Relaxed surfaces of CrTa12O33 (C2)

Miller indices refer to the conventional cell with roughly a = 22.2 Å, b = 3.8 Å, c = 17.6 Å, beta = 123.6°. A slab's termination, or an adsorbate's site, needn't be the most stable one. Unless it was free, the lattice is the bulk crystal's, which may come from another functional.

A (10-1) slab (2 Cr, 66 O and 24 Ta atoms), relaxed in r2SCAN:
92
Lattice="3.8238 0 0 0 19.3932 0 0 0 35.0869" pbc="T T F"
O 3.814 11.466 7.164
Ta 1.902 11.207 7.766
O 1.902 9.481 8.171
O 3.815 7.595 8.616
Ta 1.903 7.539 9.13
O 1.902 12.113 9.31
O 1.902 5.696 9.372
O 3.814 3.912 10.046
Ta 1.903 4.017 10.455
O 1.902 2.083 10.676
O 1.904 8.195 10.802
O 3.815 12.922 11.104
O 0.007 0.197 11.338
Ta 1.904 12.521 11.362
Ta 1.957 0.493 11.714
O 1.905 10.835 11.877
O 1.904 4.632 12.158
O 1.891 17.873 12.18
O 0.088 15.984 12.333
O 3.818 9.089 12.612
Ta 1.909 8.893 12.705
O 1.904 13.414 13.086
Cr 0.992 16.909 13.214
O 1.961 1.097 13.414
O 1.909 7.149 13.362
Ta 1.898 5.353 14.024
O 3.818 5.247 14.108
O 1.876 15.916 14.222
O 0.092 17.924 14.2
O 1.904 9.69 14.526
O 1.919 3.454 14.716
Ta 1.91 13.907 14.891
Ta 1.947 1.763 15.327
O 3.81 14.213 15.31
O 0.041 1.221 15.409
O 1.89 12.197 15.609
O 1.903 6.022 15.924
O 1.957 18.969 15.922
Ta 1.899 10.295 16.249
Ta 0.026 18.512 16.183
O 3.81 10.507 16.735
O 0.007 16.766 16.703
O 1.903 14.778 16.92
O 1.901 8.535 17.057
O 1.975 2.298 17.174
Ta 3.814 14.885 17.487
Ta 1.902 6.713 17.6
O 0.063 19.3 17.913
O 3.813 13.063 18.03
O 3.815 6.82 18.166
O 1.919 4.832 18.384
O 1.898 11.091 18.352
Ta 3.811 11.303 18.838
Ta 1.938 3.086 18.904
O 0.045 2.629 19.165
O 3.815 15.576 19.163
O 3.802 9.401 19.478
O 1.953 0.984 19.678
Ta 0.035 0.442 19.76
O 1.898 7.385 19.777
Ta 3.822 7.691 20.196
O 0.007 18.144 20.371
O 3.816 11.909 20.561
O 2.004 3.674 20.887
O 3.787 5.682 20.865
O 1.906 16.351 20.979
Ta 3.81 16.245 21.063
O 0.049 1.108 21.673
O 3.821 14.449 21.724
Cr 2.904 4.689 21.873
O 3.816 8.184 22.001
Ta 3.821 12.706 22.381
O 1.906 12.509 22.474
O 2 5.614 22.754
O 3.803 3.725 22.907
O 3.816 16.966 22.929
O 3.817 10.763 23.21
Ta 0.045 1.712 23.373
O 1.919 2.008 23.749
Ta 3.815 9.077 23.725
O 1.903 8.676 23.982
O 3.816 13.404 24.285
O 3.814 0.122 24.411
Ta 3.815 17.581 24.632
O 1.903 17.686 25.041
O 3.814 15.902 25.715
O 3.814 9.485 25.776
Ta 3.815 14.06 25.957
O 1.903 14.003 26.47
O 3.814 12.117 26.916
Ta 3.814 10.391 27.321
O 1.902 10.132 27.923

A (20-1) slab (1 Cr, 33 O and 12 Ta atoms), relaxed in r2SCAN with the first 19 atoms held:
46
Lattice="3.8238 0 0 1.9119 14.8682 0 0 0 27.5481" pbc="T T F"
O 3.828 6.933 11.588
O 3.824 0.733 11.903
Ta 3.835 8.649 12.213
O 1.936 9.168 12.178
O 3.844 10.846 12.634
Ta 1.93 11.381 12.801
O 3.823 4.53 12.941
O 1.922 13.114 13.25
O 1.916 0.07 13.818
Ta 3.828 0.244 13.841
O 3.854 8.281 14.04
O 3.829 2.074 14.349
O 1.942 10.734 14.658
Ta 3.828 3.903 14.857
O 1.916 4.077 14.879
O 3.834 5.901 15.447
O 1.911 14.486 15.757
Ta 3.842 7.634 15.897
O 1.932 8.169 16.063
O 3.809 8.88 7.625
O 1.818 10.613 8.507
O 3.793 12.521 8.754
Cr 4.74 9.145 8.853
O 1.813 7.871 9.062
Ta 1.945 12.413 9.177
O 1.862 14.367 9.292
O 1.886 1.392 9.737
Ta 3.809 1.227 10.136
O 3.804 3.214 10.345
O 3.876 9.379 10.332
O 1.905 5.16 10.773
O 1.943 11.902 10.963
Ta 3.819 4.919 11.144
Ta 1.933 10.325 16.383
O 3.844 9.796 16.699
O 3.83 3.322 16.845
O 1.926 11.907 17.301
Ta 1.917 13.984 17.465
O 3.845 7.174 17.947
O 3.833 13.752 17.875
O 3.835 0.823 18.375
Ta 3.833 2.72 18.52
O 1.923 2.749 19.022
O 3.839 4.646 19.41
Ta 3.842 6.422 19.583
O 1.93 6.753 20.131

A (110) slab (3 Cr, 99 O and 36 Ta atoms), relaxed in r2SCAN with the first 48 atoms held:
138
Lattice="11.3075 0 0 -1.6865 14.8954 0 0 0 26.0223" pbc="T T F"
O 3.681 6.717 11.081
O 2.37 4.093 11.196
O 9.355 13.602 11.35
Ta 4.479 4.72 11.496
O 7.167 8.275 11.587
O 6.097 5.574 11.691
O 3.724 0.423 11.835
O 5.039 2.994 11.767
Ta 7.982 6.158 11.958
Ta 5.83 1.171 12.117
O -0.418 9.693 12.067
O 8.584 4.495 12.239
O 9.743 7.004 12.179
O 7.492 1.888 12.33
Ta 0.198 7.569 12.402
O 4.684 14.242 12.412
O 3.407 11.632 12.481
Ta 9.347 2.586 12.578
O 0.97 5.943 12.709
O 2.154 8.432 12.697
Ta 5.476 12.538 12.742
O -0.137 3.418 12.794
O 10.013 0.836 12.889
Ta 1.561 4.026 13.015
O 7.172 13.148 12.971
O 6.063 10.624 13.066
O 4.859 8.147 13.196
Ta 8.993 13.981 13.198
O 2.354 2.322 13.339
O 3.631 4.931 13.267
Ta 6.833 8.999 13.387
O -0.457 14.678 13.436
O 9.755 12.073 13.548
Ta 2.893 0.498 13.637
O 8.589 9.568 13.646
O 7.446 6.877 13.738
Cr 3.355 8.388 13.823
Ta -0.954 10.412 13.845
O 5 1.245 13.916
O 2.002 13.568 13.968
O 0.933 10.994 14.099
O -0.141 8.296 14.227
Ta 2.556 11.847 14.273
O 8.986 2.965 14.424
O 3.371 9.838 14.583
O 4.667 12.471 14.562
O 3.035 7.134 14.827
O 1.723 4.511 14.941
O 3.262 3.987 7.473
O 6.651 5.181 7.493
O 5.743 2.353 7.566
O 9.773 13.14 7.56
Ta 5.137 4.051 7.821
O 7.793 7.699 7.934
O 9.156 4.069 8.108
O 10.319 6.553 8.055
O 4.471 0.095 8.185
Ta 8.473 5.823 8.194
O 5.321 13.726 8.159
Ta 6.344 0.588 8.404
O 8.09 1.474 8.373
O 0.236 9.117 8.393
O 0.466 3.032 8.717
Ta 0.67 7.263 8.711
Ta 9.812 2.24 8.843
O 2.726 7.869 8.807
O 4.088 11.332 8.837
O 10.593 0.556 8.911
O 1.544 5.562 8.921
O 6.687 10.245 8.986
Ta 2.117 3.68 9.134
Ta 5.959 12.081 9.056
Ta 9.526 13.579 9.224
O 7.627 12.826 9.276
O 5.443 7.724 9.358
O 3.005 2.022 9.526
O 4.698 4.429 9.547
Ta 7.423 8.621 9.537
O 0.113 14.359 9.548
O -0.98 11.662 9.724
Ta 3.444 0.113 9.826
O 9.164 9.139 9.888
O 8.135 6.196 9.96
Cr 3.927 7.923 9.98
Ta -0.349 10.038 10.042
O 5.899 0.831 10.163
O 1.518 10.589 10.319
O 2.565 13.212 10.251
O 0.395 7.686 10.47
Ta 3.134 11.48 10.471
O 9.578 2.618 10.565
O 3.903 9.362 10.724
O 5.34 12.14 10.813
O 8.824 14.043 15.176
Ta 3.875 5.088 15.315
O 6.593 8.814 15.335
O 4.474 3.363 15.462
O 5.464 6.022 15.463
O 2.845 0.731 15.596
Ta 7.29 6.583 15.792
O 10.104 10.463 15.768
Ta 5.367 1.576 15.932
O 9.167 7.371 15.927
O 4.254 14.647 16.018
O 7.969 4.95 16.124
Ta -0.428 7.824 16.205
O 2.449 11.986 16.226
O 6.964 2.319 16.273
O 10.732 3.812 16.482
Ta 8.821 3.099 16.608
O 5.815 11.115 16.597
Ta 5.116 12.975 16.552
Ta 1.135 4.421 16.732
O 9.56 1.239 16.821
O 0.434 6.294 16.807
Ta 8.581 14.428 16.914
O 2.978 5.226 16.958
O 6.723 13.691 17.093
Ta 6.515 9.442 17.214
Ta 2.485 0.938 17.388
O 6.851 7.492 17.401
O 0.718 0.161 17.494
O 4.347 1.538 17.544
O 1.793 2.748 17.512
O 2.58 8.908 17.46
Ta 9.927 10.854 17.554
O 9.169 12.544 17.58
O -0.541 8.92 17.669
O 8.159 10.008 17.926
Ta 2.101 12.355 18.009
O 0.343 11.503 18.114
O 4.05 12.852 18.067
O 1.469 14.113 18.227
O 8.664 3.436 18.299
O 5.07 9.337 18.476
Cr 3.338 9.358 18.771
O 2.751 10.929 19.208
O 3.015 8.364 19.93
